Relaxed point defects in Be2SbGaTe2AsAl (R3m)

Each is one defect in a periodic cell, named by the atoms that it adds and removes. Nearby atoms may have rearranged, and its site needn't be the most stable one. Unless it was free, the lattice is the bulk crystal's, which may come from another functional.

One interstitial H atom (Al7As7Be14Ga7HSb7Te14, charge +1), loosely relaxed in r2SCAN+rVV10:
57
Lattice="-10.2205 -3.5405 0 -8.1764 7.081 0 -2.0441 -1.1802 -13.3121" pbc="T T T"
H -12.207 2.663 -12.099
Sb -14.343 -1.16 -10.899
Sb -10.176 -1.158 -10.903
Sb -6.131 -1.13 -10.896
Sb -16.37 2.373 -10.89
Sb -8.168 2.386 -10.888
Sb -10.235 5.957 -10.897
Sb -12.263 2.402 -10.325
Ga -10.217 -3.498 -9.9
Ga -12.254 -0.116 -9.886
Ga -16.351 0.043 -9.879
Ga -4.089 0.043 -9.882
Ga -8.162 0.053 -9.881
Ga -14.441 3.661 -9.823
Ga -10.083 3.672 -9.814
Te -10.226 -3.511 -7.251
Te -12.267 0.019 -7.239
Te -8.179 0.028 -7.244
Te -4.095 0.027 -7.246
Te -14.338 3.58 -7.196
Te -10.198 3.585 -7.189
Te -6.134 3.563 -7.242
Be -12.264 -2.337 -6.443
Be -8.2 -2.313 -6.422
Be -14.316 1.208 -6.442
Be -10.21 1.212 -6.442
Be -6.132 1.213 -6.443
Be -12.267 4.767 -6.437
Be -8.151 4.77 -6.42
As -12.269 -2.311 -4.208
As -8.187 -2.313 -4.19
As -14.31 1.223 -4.202
As -10.223 1.222 -4.202
As -6.135 1.222 -4.205
As -12.271 4.765 -4.2
As -8.166 4.771 -4.189
Al -10.223 -1.131 -3.471
Al -6.136 -1.129 -3.477
Al -16.343 2.416 -3.467
Al -12.262 2.41 -3.486
Al -8.172 2.411 -3.491
Al -4.09 2.409 -3.48
Al -10.217 5.957 -3.507
Te -10.229 -1.16 -0.795
Te -6.141 -1.153 -0.801
Te -16.348 2.389 -0.792
Te -12.28 2.375 -0.794
Te -8.167 2.376 -0.802
Te -4.099 2.386 -0.803
Te -10.229 5.958 -0.83
Be -10.22 3.58 -0.281
Be -10.208 -3.514 -0.019
Be -12.265 0.012 -0.017
Be -8.184 0.017 -0.02
Be -4.106 0.032 -0.02
Be -14.31 3.586 -0.01
Be -6.128 3.585 -0.012

One interstitial H atom (Al7As7Be14Ga7HSb7Te14, charge -1), relaxed in r2SCAN+rVV10:
57
Lattice="-10.2205 -3.5405 0 -8.1764 7.081 0 -2.0441 -1.1802 -13.3121" pbc="T T T"
Be -15.504 2.756 -13.037
Be -13.119 2.778 -13.025
H -14.314 3.42 -12.594
Sb -14.309 -1.205 -10.879
Sb -10.211 -1.182 -10.897
Sb -6.144 -1.205 -10.882
Sb -8.182 2.344 -10.913
Sb -10.226 5.888 -10.895
Sb -16.334 2.353 -10.806
Sb -12.291 2.359 -10.798
Ga -10.226 -3.53 -9.912
Ga -16.357 -0.02 -9.907
Ga -12.257 -0.016 -9.902
Ga -8.163 0.008 -9.9
Ga -4.095 -0.017 -9.901
Ga -10.202 3.541 -9.906
Ga -14.31 3.55 -9.759
Te -8.175 -0.037 -7.251
Te -10.222 3.508 -7.251
Te -6.138 3.507 -7.254
Te -10.224 -3.573 -7.249
Te -12.268 -0.027 -7.244
Te -4.09 -0.031 -7.246
Te -14.315 3.536 -7.149
Be -10.205 1.152 -6.451
Be -12.26 -2.379 -6.442
Be -8.192 -2.377 -6.403
Be -14.318 1.155 -6.432
Be -6.129 1.158 -6.448
Be -12.249 4.707 -6.42
Be -8.177 4.693 -6.436
As -12.266 -2.377 -4.207
As -8.193 -2.381 -4.174
As -14.329 1.159 -4.203
As -10.207 1.163 -4.221
As -6.132 1.16 -4.22
As -12.259 4.708 -4.189
As -8.178 4.689 -4.204
Al -10.224 -1.181 -3.457
Al -6.133 -1.188 -3.472
Al -12.26 2.339 -3.518
Al -4.089 2.346 -3.47
Al -10.207 5.886 -3.467
Al -16.376 2.34 -3.398
Al -8.158 2.34 -3.408
Te -12.232 2.195 -0.88
Te -10.209 -1.225 -0.787
Te -6.118 -1.128 -0.815
Te -16.375 2.348 -0.776
Te -8.179 2.34 -0.788
Te -4.107 2.403 -0.802
Te -10.263 5.982 -0.812
Be -6.186 3.546 -0.067
Be -12.243 -0.075 0.001
Be -8.161 0.027 -0.04
Be -4.11 0.105 -0.044
Be -8.161 7.022 -0.035

One interstitial H atom (Al7As7Be14Ga7HSb7Te14, atomic moments summing to 0.5 μB), relaxed in r2SCAN+rVV10:
57
Lattice="-10.2205 -3.5405 0 -8.1764 7.081 0 -2.0441 -1.1802 -13.3121" pbc="T T T"
Be -12.26 -4.697 -13.307
Be -6.137 -1.151 -13.31
H -12.275 2.309 -12.345
Sb -14.296 -1.111 -10.883
Sb -10.213 -1.108 -10.886
Sb -6.126 -1.129 -10.873
Sb -16.34 2.407 -10.876
Sb -8.188 2.414 -10.881
Sb -10.219 5.96 -10.872
Sb -12.267 2.445 -10.345
Ga -10.205 -3.464 -9.91
Ga -16.347 0.055 -9.903
Ga -8.162 0.07 -9.899
Ga -4.078 0.073 -9.903
Ga -12.25 -0.003 -9.822
Ga -14.391 3.658 -9.787
Ga -10.132 3.661 -9.801
Te -8.182 0.027 -7.251
Te -4.088 0.016 -7.259
Te -6.142 3.562 -7.257
Te -10.224 -3.508 -7.248
Te -12.271 -0.012 -7.187
Te -14.369 3.59 -7.158
Te -10.183 3.591 -7.169
Be -6.12 1.203 -6.468
Be -12.264 -2.345 -6.418
Be -8.211 -2.308 -6.388
Be -14.328 1.202 -6.45
Be -10.215 1.21 -6.438
Be -12.271 4.755 -6.433
Be -8.149 4.776 -6.404
As -12.267 -2.316 -4.192
As -8.195 -2.306 -4.159
As -14.333 1.209 -4.217
As -10.221 1.223 -4.201
As -6.115 1.207 -4.235
As -12.266 4.764 -4.197
As -8.164 4.771 -4.178
Al -6.13 -1.13 -3.465
Al -12.286 2.395 -3.505
Al -8.145 2.396 -3.506
Al -4.09 2.402 -3.466
Al -10.215 5.961 -3.474
Al -10.231 -1.123 -3.445
Al -16.345 2.415 -3.448
Te -12.305 2.37 -0.857
Te -8.14 2.374 -0.859
Te -10.232 -1.155 -0.773
Te -6.139 -1.139 -0.787
Te -16.345 2.402 -0.774
Te -4.093 2.389 -0.782
Te -10.226 5.952 -0.821
Be -10.218 3.553 -0.418
Be -12.258 0.043 -0.006
Be -8.187 0.045 -0.009
Be -14.293 3.596 -0.002
Be -6.135 3.589 -0.007
